Relaxed crystal structures

Ba5In4Te4S7 (Imm2), relaxed in HSEsol:
{"group": "Imm2", "cell": {"a": 4.353, "b": 38.815, "c": 7.313}, "sites": [["Ba", "2a", 0, 0, 0], ["Ba", "4d", 0, 0.1135, 0.1488], ["Ba", "4d", 0, 0.1842, 0.648], ["In", "4d", 0, 0.302, 0.6249], ["In", "4d", 0, 0.4458, 0.0083], ["Te", "4d", 0, 0.0896, 0.6487], ["Te", "4d", 0, 0.2406, 0.0559], ["S", "2b", 0, 0.5, 0.183], ["S", "4d", 0, 0.3415, 0.8796], ["S", "4d", 0, 0.3478, 0.3949], ["S", "4d", 0, 0.4477, 0.6741]]}

Ba3GeTeS4 (Pnma), relaxed in HSEsol:
{"group": "Pnma", "cell": {"a": 12.9, "b": 9.382, "c": 8.859}, "sites": [["Ba", "8d", 0.1796, 0.0101, -0.0212], ["Ba", "4c", 0.0151, 0.25, 0.3879], ["Te", "4c", 0.2658, 0.25, 0.2265], ["Ge", "4c", -0.0083, 0.25, 0.765], ["S", "4c", 0.991, 0.25, 0.0132], ["S", "4c", 0.1563, 0.25, 0.6955], ["S", "8d", 0.9107, 0.0595, 0.6831]]}

Ba3GeTeS4 (Pnma), relaxed in HSEsol:
{"group": "Pnma", "cell": {"a": 12.353, "b": 9.602, "c": 8.801}, "sites": [["Ba", "8d", 0.169, 0.0199, 0.9086], ["Ba", "4c", 0.0336, 0.25, 0.4055], ["Te", "4c", 0.2662, 0.25, 0.1723], ["Ge", "4c", 0.9016, 0.25, 0.8042], ["S", "4c", 0.9945, 0.25, 0.0168], ["S", "4c", 0.7256, 0.25, 0.849], ["S", "8d", 0.9463, 0.0609, 0.6814]]}

Ba3SiTeS4 (Pnma), relaxed in HSEsol:
{"group": "Pnma", "cell": {"a": 12.304, "b": 9.519, "c": 8.735}, "sites": [["Ba", "8d", 0.1682, 0.0207, 0.9103], ["Ba", "4c", 0.0354, 0.25, 0.4072], ["Te", "4c", 0.2679, 0.25, 0.1729], ["Si", "4c", 0.9031, 0.25, 0.8063], ["S", "4c", 0.9916, 0.25, 0.0135], ["S", "4c", 0.7331, 0.25, 0.8503], ["S", "8d", 0.9452, 0.0653, 0.6878]]}

Zn4TeS3 (I-42m), relaxed in HSEsol:
{"group": "I-42m", "cell": {"a": 5.546, "c": 11.046}, "sites": [["Te", "2a", 0, 0, 0], ["S", "2b", 0, 0, 0.5], ["S", "4d", 0, 0.5, 0.25], ["Zn", "8i", 0.2692, 0.2692, 0.1328]]}

Ba2SiTeS3 (P21/m), relaxed in HSEsol:
{"group": "P2_1/m", "cell": {"a": 7.024, "b": 6.802, "c": 9.02, "beta": 108.43}, "sites": [["Ba", "2e", 0.7198, 0.25, 0.5564], ["Ba", "2e", 0.7311, 0.25, 0.0486], ["Si", "2e", 0.297, 0.25, 0.1885], ["Te", "2e", 0.1207, 0.25, 0.3921], ["S", "2e", 0.126, 0.25, 0.952], ["S", "4f", 0.4914, 0.0044, 0.2455]]}

Ba3SiTeS4 (Pnma), relaxed in HSEsol:
{"group": "Pnma", "cell": {"a": 12.837, "b": 9.34, "c": 8.8}, "sites": [["Ba", "8d", 0.1784, 0.0086, 0.9785], ["Ba", "4c", 0.0157, 0.25, 0.3884], ["Te", "4c", 0.2655, 0.25, 0.2252], ["Si", "4c", 0.9939, 0.25, 0.7674], ["S", "4c", 0.9915, 0.25, 0.0081], ["S", "4c", 0.1528, 0.25, 0.699], ["S", "8d", 0.9166, 0.0656, 0.686]]}

Cs2Zn3TeS3 (Pna21), relaxed in HSEsol:
{"group": "Pna2_1", "cell": {"a": 14.337, "b": 5.894, "c": 11.673}, "sites": [["Cs", "4a", 0.0002, -0.0148, 0.39], ["Cs", "4a", 1.0181, 0.5187, 0.6366], ["Zn", "4a", 0.2557, 0.7222, 0.0106], ["Zn", "4a", 0.2496, 0.7384, 0.2939], ["Zn", "4a", 0.2475, 0.7591, 0.7499], ["Te", "4a", 0.1473, 0.9757, 0.1394], ["S", "4a", 0.1626, 0.5206, 0.8804], ["S", "4a", 0.3417, 0.5308, 0.1544], ["S", "4a", 0.3422, 0.9616, 0.8835]]}

Cs4Zn2TeS3 (Pmc21), relaxed in HSEsol:
{"group": "Pmc2_1", "cell": {"a": 6.386, "b": 7.638, "c": 13.727}, "sites": [["Zn", "4c", 0.2621, 0.6792, 0], ["Te", "2a", 0, 0.8467, 0.1303], ["S", "2a", 0, 0.5395, 0.9102], ["S", "2b", 0.5, 0.4911, 0.0782], ["S", "2b", 0.5, 0.8605, 0.9146], ["Cs", "2a", 0, 0.9421, 0.3926], ["Cs", "2a", 0, 0.6266, 0.6607], ["Cs", "2b", 0.5, 0.6044, 0.3247], ["Cs", "2b", 0.5, 0.938, 0.6441]]}

Cs4Be2TeS3 (Pmc21), relaxed in HSEsol:
{"group": "Pmc2_1", "cell": {"a": 5.946, "b": 7.801, "c": 13.457}, "sites": [["Be", "4c", 0.2723, 0.6508, 0], ["Te", "2a", 0, 0.8151, 0.1368], ["S", "2a", 0, 0.545, 0.9231], ["S", "2b", 0.5, 0.4834, 0.069], ["S", "2b", 0.5, 0.8122, 0.9232], ["Cs", "2a", 0, 0.9822, 0.3954], ["Cs", "2a", 0, 0.6366, 0.6667], ["Cs", "2b", 0.5, 0.614, 0.3149], ["Cs", "2b", 0.5, 0.9434, 0.6336]]}

Ba2SiTeS3 (Pnma), relaxed in HSEsol:
{"group": "Pnma", "cell": {"a": 8.671, "b": 6.831, "c": 13.467}, "sites": [["Ba", "4c", 0.6227, 0.25, 0.3582], ["Ba", "4c", 1.0026, 0.25, 0.6506], ["Si", "4c", 0.2209, 0.25, 0.3962], ["S", "4c", -0.0201, 0.25, 0.4158], ["Te", "4c", 0.3666, 0.25, 0.5562], ["S", "8d", 0.2904, 0.0032, 0.3133]]}

Ba3SiTeS4 (I4/mcm), relaxed in HSEsol:
{"group": "I4/mcm", "cell": {"a": 8.734, "c": 13.44}, "sites": [["Ba", "4a", 0, 0, 0.25], ["Ba", "8h", 0.6563, 0.1563, 0], ["Si", "4b", 0, 0.5, 0.25], ["Te", "4c", 0, 0, 0], ["S", "16l", 0.1363, 0.6363, 0.1541]]}

Ba3SiTeS4 (Pnma), relaxed in HSEsol:
{"group": "Pnma", "cell": {"a": 9.203, "b": 13.518, "c": 8.765}, "sites": [["Te", "4b", 0, 0, 0.5], ["Ba", "4c", 0.4504, 0.25, 0.1239], ["Ba", "8d", 0.2805, 0.0823, 0.7131], ["Si", "4c", 0.0309, 0.25, 0.9773], ["S", "8d", 0.1466, 0.1252, 0.0498], ["S", "4c", 0.8119, 0.25, 0.051], ["S", "4c", 1.0245, 0.25, 0.7346]]}

Cs2Zn3TeS3 (C2), relaxed in HSEsol:
{"group": "I2", "cell": {"a": 5.866, "b": 11.754, "c": 14.354, "beta": 90.32}, "sites": [["Cs", "4c", 0.2367, 0.395, 0.7458], ["Cs", "4c", 0.7293, 0.139, 0.7345], ["Zn", "2a", 0, 0.0009, 0], ["Zn", "2a", 0, 0.3097, 0], ["Zn", "2a", 0, 0.7413, 0], ["Zn", "2b", 0.5, 0.2673, 0], ["Zn", "2b", 0.5, 0.5261, 0], ["Zn", "2b", 0.5, 0.7884, 0], ["Te", "4c", 0.2218, 0.1495, 0.8963], ["S", "4c", 0.7786, 0.8757, 0.9095], ["S", "4c", 0.7192, 0.3966, 0.9102], ["S", "4c", 0.2794, 0.6539, 0.91]]}

Cs2Zn3TeS3 (P21/c), relaxed in HSEsol:
{"group": "P2_1/c", "cell": {"a": 14.321, "b": 5.983, "c": 11.522, "beta": 90}, "sites": [["Cs", "4e", -0.0065, 0.2459, 0.3756], ["Cs", "4e", 0.5052, 0.7738, 0.3806], ["Zn", "4e", 0.2629, -0.0213, -0.0029], ["Zn", "4e", 0.2618, 0.0211, 0.2822], ["Zn", "4e", 0.2624, -0.0343, 0.7349], ["Te", "4e", 0.1566, 0.2465, 0.1249], ["S", "4e", 0.1737, 0.7558, 0.8716], ["S", "4e", 0.3523, 0.804, 0.142], ["S", "4e", 0.3519, 0.1959, 0.8641]]}

Rb2Zn3TeS3 (P21/c), relaxed in HSEsol:
{"group": "P2_1/c", "cell": {"a": 13.914, "b": 5.914, "c": 11.312, "beta": 90.01}, "sites": [["Rb", "4e", 0.9916, 0.2461, 0.3742], ["Rb", "4e", 0.5057, 0.7702, 0.379], ["Zn", "4e", 0.2624, 0.979, 0.9979], ["Zn", "4e", 0.2614, 0.0208, 0.2827], ["Zn", "4e", 0.2617, 0.9676, 0.7346], ["Te", "4e", 0.1502, 0.2483, 0.1236], ["S", "4e", 0.169, 0.7546, 0.8724], ["S", "4e", 0.3566, 0.8008, 0.1414], ["S", "4e", 0.3558, 0.1987, 0.8655]]}
